Relaxed structures: Pmmn Cu3Al(001) on P-3m1 MgBr2(0001)

4 cells of Cu3Al(001) on 7 of MgBr2(0001), with [2-10] along [5-4-10]; the film is strained by +4.9% and −0.7% in the plane and −0.8% along its normal. The learned potential PET-MAD placed the film on the substrate, for up to three pairs of terminations. DFT then relaxed up to 6 Å on each side of the interface, with the rest of the substrate held and the rest of the film rigid, and the same atoms of each slab alone.

The interface (24 Al, 42 Br, 72 Cu and 21 Mg atoms), relaxed in r2SCAN+rVV10:
159
Lattice="-1.9118 9.9341 0 -7.6472 -6.6227 0 0 0 43.2" pbc="T T F"
Br -7.645 -2.206 6.687
Br -3.822 -2.206 6.687
Br -5.733 1.105 6.687
Br -1.91 1.105 6.687
Br -7.645 4.416 6.687
Br -3.822 4.416 6.687
Br -1.91 7.728 6.687
Mg -5.735 -3.309 8.19
Mg -7.647 0.002 8.19
Mg -3.823 0.002 8.19
Mg 0 0.002 8.19
Mg -5.735 3.314 8.19
Mg -1.912 3.314 8.19
Mg -3.823 6.625 8.19
Br -7.645 -4.414 9.685
Br -5.733 -1.102 9.685
Br -1.909 -1.103 9.685
Br -7.645 2.209 9.685
Br -3.821 2.209 9.685
Br -5.733 5.52 9.685
Br -1.909 5.52 9.685
Br -7.647 -2.208 12.945
Br -3.824 -2.208 12.945
Br -5.735 1.104 12.945
Br -1.912 1.104 12.945
Br -7.647 4.415 12.945
Br -3.824 4.415 12.945
Br -1.912 7.727 12.945
Mg -5.735 -3.311 14.442
Mg -7.647 0 14.442
Mg -3.824 0 14.442
Mg 0 0 14.442
Mg -5.735 3.311 14.442
Mg -1.912 3.311 14.442
Mg -3.824 6.623 14.442
Br -7.647 -4.415 15.939
Br -5.735 -1.104 15.939
Br -1.912 -1.104 15.939
Br -7.647 2.208 15.939
Br -3.824 2.208 15.939
Br -5.735 5.519 15.939
Br -1.912 5.519 15.939
Br -3.82 -2.189 19.122
Br -5.742 1.117 19.127
Br -1.905 1.12 19.144
Br -3.809 4.431 19.133
Br -7.656 -2.201 19.169
Br -7.664 4.421 19.159
Br -1.915 7.738 19.164
Mg -5.72 -3.298 20.637
Mg -7.638 0.015 20.647
Mg -3.827 0.016 20.619
Mg -5.725 3.325 20.623
Mg -3.838 6.634 20.638
Mg -0.009 0.008 20.666
Mg -1.923 3.317 20.657
Br -5.724 -1.092 22.125
Br -1.932 -1.089 22.142
Br -7.634 2.224 22.149
Br -3.836 2.214 22.127
Br -5.737 5.524 22.123
Br -7.645 -4.402 22.166
Br -1.919 5.544 22.154
Cu -6.248 -3.353 25.314
Cu -4.359 -1.713 25.309
Cu -2.431 -0.039 25.288
Cu -7.231 1.599 25.279
Cu -0.535 1.594 25.272
Cu -5.293 3.271 25.305
Cu -3.405 4.912 25.309
Cu -1.472 6.579 25.292
Cu -6.747 -0.876 25.882
Al -4.833 0.779 25.853
Cu -2.912 2.435 25.875
Al -7.697 4.089 25.87
Al -1.005 4.087 25.881
Cu -5.783 5.748 25.878
Al -3.869 7.399 25.869
Cu -1.96 9.057 25.871
Cu -7.219 -4.188 27.436
Al -5.308 -2.528 27.418
Cu -3.389 -0.871 27.43
Al -8.177 0.784 27.4
Al -1.475 0.784 27.396
Cu -6.265 2.434 27.427
Al -4.345 4.09 27.414
Cu -2.434 5.747 27.438
Cu -7.692 -1.697 28.133
Cu -5.784 -0.05 28.128
Cu -3.87 1.611 28.123
Cu -8.654 3.262 28.13
Cu -1.961 3.257 28.133
Cu -6.736 4.924 28.13
Cu -4.828 6.572 28.131
Cu -2.914 8.239 28.128
Cu -6.261 -3.363 29.583
Cu -4.344 -1.697 29.581
Cu -2.438 -0.046 29.577
Cu -7.214 1.61 29.579
Cu -0.524 1.609 29.58
Cu -5.307 3.259 29.578
Cu -3.391 4.923 29.583
Cu -1.482 6.578 29.579
Cu -6.739 -0.874 30.323
Al -4.826 0.781 30.335
Cu -2.915 2.437 30.323
Al -7.694 4.093 30.335
Al -1.003 4.093 30.335
Cu -5.783 5.749 30.323
Al -3.87 7.404 30.335
Cu -1.959 9.06 30.323
Cu -7.217 -4.186 31.785
Al -5.304 -2.531 31.774
Cu -3.393 -0.875 31.785
Al -8.172 0.781 31.774
Al -1.481 0.781 31.774
Cu -6.261 2.437 31.785
Al -4.348 4.092 31.774
Cu -2.437 5.748 31.785
Cu -7.691 -1.7 32.506
Cu -5.784 -0.048 32.506
Cu -3.868 1.611 32.506
Cu -8.652 3.263 32.506
Cu -1.961 3.263 32.506
Cu -6.735 4.922 32.506
Cu -4.828 6.575 32.506
Cu -2.912 8.234 32.506
Cu -6.253 -3.352 33.991
Cu -4.354 -1.71 33.99
Cu -2.429 -0.041 33.991
Cu -7.222 1.601 33.99
Cu -0.531 1.601 33.99
Cu -5.297 3.27 33.991
Cu -3.398 4.913 33.99
Cu -1.474 6.582 33.991
Cu -6.737 -0.876 34.652
Al -4.824 0.78 34.667
Cu -2.913 2.436 34.652
Al -7.692 4.091 34.667
Al -1.001 4.091 34.667
Cu -5.781 5.747 34.652
Al -3.869 7.403 34.667
Cu -1.957 9.058 34.652
Cu -7.214 -4.192 36.224
Cu -3.39 -0.88 36.224
Cu -6.258 2.431 36.224
Cu -2.435 5.742 36.224
Al -5.302 -2.535 36.322
Al -8.17 0.777 36.322
Al -1.479 0.777 36.322
Al -4.347 4.088 36.322
Cu -7.694 -1.71 36.784
Cu -5.775 -0.047 36.785
Cu -3.871 1.601 36.784
Cu -8.643 3.264 36.785
Cu -1.951 3.265 36.785
Cu -6.738 4.913 36.784
Cu -4.819 6.576 36.785
Cu -2.915 8.224 36.784

The strained slab of Pmmn Cu3Al(001) alone (24 Al and 72 Cu atoms), relaxed in r2SCAN+rVV10:
96
Lattice="-1.9118 9.9341 0 -7.6472 -6.6227 0 0 0 25.6" pbc="T T F"
Cu -6.254 -3.345 7.061
Cu -4.361 -1.705 7.06
Cu -2.43 -0.034 7.061
Cu -7.229 1.607 7.06
Cu -0.537 1.607 7.06
Cu -5.298 3.278 7.061
Cu -3.405 4.918 7.06
Cu -1.474 6.589 7.061
Cu -6.742 -0.87 7.62
Al -4.83 0.786 7.566
Cu -2.918 2.442 7.62
Al -7.698 4.098 7.566
Al -1.007 4.098 7.566
Cu -5.786 5.753 7.62
Al -3.874 7.409 7.566
Cu -1.962 9.065 7.62
Cu -7.22 -4.178 9.192
Al -5.308 -2.523 9.174
Cu -3.396 -0.867 9.192
Al -8.175 0.789 9.174
Al -1.484 0.788 9.174
Cu -6.264 2.444 9.192
Al -4.352 4.1 9.174
Cu -2.44 5.756 9.192
Cu -7.701 -1.695 9.864
Cu -5.784 -0.039 9.864
Cu -3.877 1.616 9.864
Cu -8.651 3.273 9.864
Cu -1.96 3.273 9.864
Cu -6.745 4.927 9.864
Cu -4.828 6.584 9.864
Cu -2.921 8.239 9.864
Cu -6.267 -3.353 11.337
Cu -4.35 -1.691 11.337
Cu -2.443 -0.041 11.337
Cu -7.218 1.62 11.337
Cu -0.527 1.62 11.337
Cu -5.311 3.27 11.337
Cu -3.394 4.931 11.337
Cu -1.488 6.581 11.337
Cu -6.743 -0.866 12.068
Al -4.831 0.789 12.08
Cu -2.919 2.445 12.068
Al -7.698 4.101 12.08
Al -1.007 4.101 12.08
Cu -5.787 5.757 12.068
Al -3.875 7.412 12.08
Cu -1.963 9.068 12.068
Cu -7.221 -4.178 13.53
Al -5.309 -2.523 13.519
Cu -3.397 -0.867 13.53
Al -8.176 0.789 13.519
Al -1.485 0.789 13.519
Cu -6.265 2.445 13.53
Al -4.353 4.1 13.519
Cu -2.441 5.756 13.53
Cu -7.696 -1.693 14.251
Cu -5.788 -0.04 14.251
Cu -3.872 1.619 14.251
Cu -8.656 3.271 14.251
Cu -1.965 3.271 14.251
Cu -6.74 4.93 14.251
Cu -4.833 6.583 14.251
Cu -2.916 8.242 14.251
Cu -6.257 -3.345 15.736
Cu -4.359 -1.702 15.735
Cu -2.434 -0.033 15.736
Cu -7.226 1.609 15.735
Cu -0.535 1.609 15.735
Cu -5.301 3.278 15.736
Cu -3.403 4.921 15.735
Cu -1.478 6.59 15.736
Cu -6.741 -0.868 16.397
Al -4.829 0.788 16.412
Cu -2.917 2.443 16.397
Al -7.696 4.099 16.412
Al -1.005 4.099 16.412
Cu -5.785 5.755 16.397
Al -3.873 7.411 16.412
Cu -1.961 9.066 16.397
Cu -7.218 -4.184 17.969
Cu -3.395 -0.873 17.969
Cu -6.263 2.439 17.969
Cu -2.439 5.75 17.969
Al -5.307 -2.527 18.067
Al -8.174 0.784 18.067
Al -1.483 0.785 18.067
Al -4.351 4.096 18.067
Cu -7.698 -1.702 18.529
Cu -5.779 -0.039 18.53
Cu -3.875 1.609 18.529
Cu -8.647 3.272 18.53
Cu -1.956 3.272 18.53
Cu -6.742 4.921 18.529
Cu -4.823 6.584 18.53
Cu -2.919 8.232 18.529

The interface (24 Al, 42 Br, 72 Cu and 21 Mg atoms), relaxed in r2SCAN+rVV10:
159
Lattice="-1.9118 9.9341 0 -7.6472 -6.6227 0 0 0 43.2" pbc="T T F"
Br -7.645 -2.206 6.546
Br -3.822 -2.206 6.546
Br -5.733 1.105 6.546
Br -1.91 1.105 6.546
Br -7.645 4.416 6.546
Br -3.822 4.416 6.546
Br -1.91 7.728 6.546
Mg -5.735 -3.309 8.049
Mg -7.647 0.002 8.049
Mg -3.823 0.002 8.049
Mg 0 0.002 8.049
Mg -5.735 3.314 8.049
Mg -1.912 3.314 8.049
Mg -3.823 6.625 8.049
Br -7.645 -4.414 9.543
Br -5.733 -1.102 9.543
Br -1.909 -1.103 9.543
Br -7.645 2.209 9.543
Br -3.821 2.209 9.543
Br -5.733 5.52 9.543
Br -1.909 5.52 9.543
Br -7.647 -2.208 12.803
Br -3.824 -2.208 12.803
Br -5.735 1.104 12.803
Br -1.912 1.104 12.803
Br -7.647 4.415 12.803
Br -3.824 4.415 12.803
Br -1.912 7.727 12.803
Mg -5.735 -3.311 14.301
Mg -7.647 0 14.301
Mg -3.824 0 14.301
Mg 0 0 14.301
Mg -5.735 3.311 14.301
Mg -1.912 3.311 14.301
Mg -3.824 6.623 14.301
Br -7.647 -4.415 15.798
Br -5.735 -1.104 15.798
Br -1.912 -1.104 15.798
Br -7.647 2.208 15.798
Br -3.824 2.208 15.798
Br -5.735 5.519 15.798
Br -1.912 5.519 15.798
Br -3.822 -2.218 18.936
Br -5.739 1.093 18.945
Br -1.892 1.095 18.941
Br -3.813 4.407 18.93
Br -7.638 -2.216 18.961
Br -7.652 4.405 18.962
Br -1.891 7.723 18.956
Mg -5.729 -3.318 20.45
Mg -3.808 -0.007 20.421
Mg -5.723 3.305 20.428
Mg -1.91 3.299 20.439
Mg -3.814 6.612 20.424
Mg -7.639 -0.007 20.456
Mg -9.556 3.302 20.467
Br -5.713 -1.104 21.94
Br -1.91 -1.121 21.923
Br -3.817 2.196 21.914
Br -5.722 5.513 21.92
Br -1.916 5.504 21.938
Br -7.653 -4.422 21.965
Br -7.625 2.206 21.966
Al -6.343 -2.662 25.2
Cu -4.433 -1.002 25.215
Al -2.52 0.65 25.182
Cu -7.301 2.308 25.181
Cu -0.606 2.301 25.188
Al -5.387 3.96 25.185
Cu -3.476 5.614 25.221
Al -1.567 7.274 25.204
Cu -6.831 -0.176 25.785
Cu -4.908 1.476 25.778
Cu -3 3.134 25.777
Cu -7.769 4.787 25.782
Cu -1.076 4.786 25.784
Cu -5.872 6.447 25.783
Cu -3.95 8.098 25.78
Cu -2.047 9.757 25.781
Cu -7.302 -3.502 27.326
Cu -5.387 -1.827 27.332
Cu -3.473 -0.185 27.327
Cu -8.248 1.486 27.325
Cu -1.56 1.483 27.321
Cu -6.347 3.123 27.32
Cu -4.434 4.793 27.33
Cu -2.517 6.434 27.335
Cu -7.776 -1.008 28.006
Al -5.863 0.648 28.018
Cu -3.953 2.304 27.999
Al -8.732 3.959 28.019
Al -2.042 3.959 28.018
Cu -6.821 5.615 28.004
Al -4.908 7.271 28.017
Cu -2.995 8.925 28.002
Al -6.343 -2.665 29.493
Cu -4.43 -1.007 29.499
Al -2.518 0.649 29.492
Cu -7.298 2.304 29.5
Cu -0.609 2.303 29.5
Al -5.388 3.957 29.493
Cu -3.476 5.614 29.499
Al -1.562 7.273 29.494
Cu -6.823 -0.183 30.236
Cu -4.906 1.479 30.236
Cu -3 3.129 30.236
Cu -7.774 4.79 30.236
Cu -1.083 4.79 30.236
Cu -5.867 6.44 30.236
Cu -3.95 8.102 30.236
Cu -2.044 9.751 30.236
Cu -7.301 -3.494 31.672
Cu -5.384 -1.833 31.672
Cu -3.478 -0.183 31.672
Cu -8.252 1.479 31.672
Cu -1.561 1.479 31.672
Cu -6.345 3.128 31.672
Cu -4.428 4.79 31.672
Cu -2.522 6.44 31.672
Cu -7.776 -1.008 32.397
Al -5.864 0.648 32.395
Cu -3.953 2.303 32.397
Al -8.732 3.96 32.395
Al -2.041 3.96 32.395
Cu -6.82 5.614 32.397
Al -4.908 7.271 32.395
Cu -2.997 8.926 32.397
Al -6.342 -2.665 33.882
Cu -4.431 -1.009 33.902
Al -2.519 0.647 33.882
Cu -7.299 2.303 33.902
Cu -0.608 2.303 33.902
Al -5.386 3.958 33.882
Cu -3.476 5.614 33.902
Al -1.563 7.269 33.882
Cu -6.82 -0.182 34.562
Cu -4.907 1.475 34.562
Cu -2.996 3.129 34.562
Cu -7.775 4.786 34.562
Cu -1.083 4.786 34.562
Cu -5.864 6.44 34.562
Cu -3.951 8.098 34.562
Cu -2.04 9.752 34.562
Cu -7.291 -3.497 36.125
Cu -5.384 -1.844 36.124
Cu -3.467 -0.186 36.125
Cu -8.252 1.468 36.124
Cu -1.56 1.468 36.124
Cu -6.335 3.126 36.125
Cu -4.428 4.779 36.124
Cu -2.512 6.437 36.125
Cu -7.769 -1.016 36.683
Al -5.859 0.641 36.734
Cu -3.946 2.295 36.683
Al -8.727 3.952 36.734
Al -2.035 3.952 36.734
Cu -6.814 5.607 36.683
Al -4.903 7.263 36.734
Cu -2.99 8.918 36.683

The strained slab of Pmmn Cu3Al(001) alone (24 Al and 72 Cu atoms), relaxed in r2SCAN+rVV10:
96
Lattice="-1.9118 9.9341 0 -7.6472 -6.6227 0 0 0 25.6" pbc="T T F"
Al -6.339 -2.666 7.018
Al -2.516 0.645 7.018
Al -5.384 3.957 7.018
Al -1.56 7.268 7.018
Cu -4.427 -1.011 7.075
Cu -7.295 2.301 7.075
Cu -0.604 2.3 7.075
Cu -3.471 5.612 7.075
Cu -6.822 -0.185 7.625
Cu -4.902 1.476 7.625
Cu -2.999 3.126 7.625
Cu -7.769 4.787 7.625
Cu -1.078 4.787 7.625
Cu -5.867 6.438 7.625
Cu -3.946 8.099 7.625
Cu -2.043 9.749 7.625
Cu -7.297 -3.493 9.179
Cu -5.386 -1.834 9.179
Cu -3.474 -0.181 9.179
Cu -8.254 1.477 9.179
Cu -1.563 1.477 9.179
Cu -6.341 3.13 9.179
Cu -4.43 4.789 9.179
Cu -2.518 6.441 9.179
Cu -7.776 -1.007 9.848
Cu -3.953 2.304 9.848
Cu -6.82 5.615 9.848
Cu -2.997 8.927 9.848
Al -5.864 0.648 9.861
Al -8.732 3.96 9.861
Al -2.041 3.96 9.861
Al -4.908 7.271 9.861
Al -6.343 -2.663 11.347
Cu -4.431 -1.007 11.347
Al -2.519 0.649 11.347
Cu -7.298 2.304 11.347
Cu -0.607 2.305 11.347
Al -5.387 3.96 11.347
Cu -3.475 5.616 11.347
Al -1.563 7.272 11.347
Cu -6.823 -0.182 12.082
Cu -4.906 1.48 12.082
Cu -2.999 3.13 12.082
Cu -7.774 4.791 12.082
Cu -1.083 4.791 12.082
Cu -5.867 6.441 12.082
Cu -3.95 8.103 12.082
Cu -2.044 9.752 12.082
Cu -7.301 -3.493 13.517
Cu -5.384 -1.832 13.517
Cu -3.478 -0.182 13.517
Cu -8.252 1.48 13.517
Cu -1.561 1.48 13.517
Cu -6.345 3.129 13.517
Cu -4.429 4.791 13.517
Cu -2.522 6.441 13.517
Cu -7.776 -1.007 14.242
Al -5.864 0.649 14.24
Cu -3.953 2.304 14.242
Al -8.732 3.961 14.24
Al -2.041 3.961 14.24
Cu -6.82 5.615 14.242
Al -4.908 7.272 14.24
Cu -2.997 8.927 14.242
Al -6.342 -2.664 15.727
Cu -4.431 -1.008 15.748
Al -2.519 0.648 15.727
Cu -7.299 2.304 15.748
Cu -0.608 2.304 15.748
Al -5.386 3.959 15.727
Cu -3.476 5.615 15.748
Al -1.563 7.27 15.727
Cu -6.82 -0.181 16.407
Cu -4.907 1.476 16.407
Cu -2.996 3.13 16.407
Cu -7.775 4.788 16.407
Cu -1.083 4.787 16.407
Cu -5.864 6.441 16.407
Cu -3.951 8.099 16.407
Cu -2.04 9.753 16.407
Cu -7.291 -3.496 17.97
Cu -5.384 -1.843 17.97
Cu -3.467 -0.185 17.97
Cu -8.252 1.469 17.97
Cu -1.56 1.469 17.97
Cu -6.335 3.127 17.97
Cu -4.428 4.78 17.97
Cu -2.512 6.438 17.97
Cu -7.769 -1.015 18.529
Cu -3.946 2.296 18.529
Cu -6.814 5.608 18.529
Cu -2.99 8.919 18.529
Al -5.859 0.642 18.58
Al -8.727 3.953 18.58
Al -2.036 3.953 18.58
Al -4.903 7.264 18.58
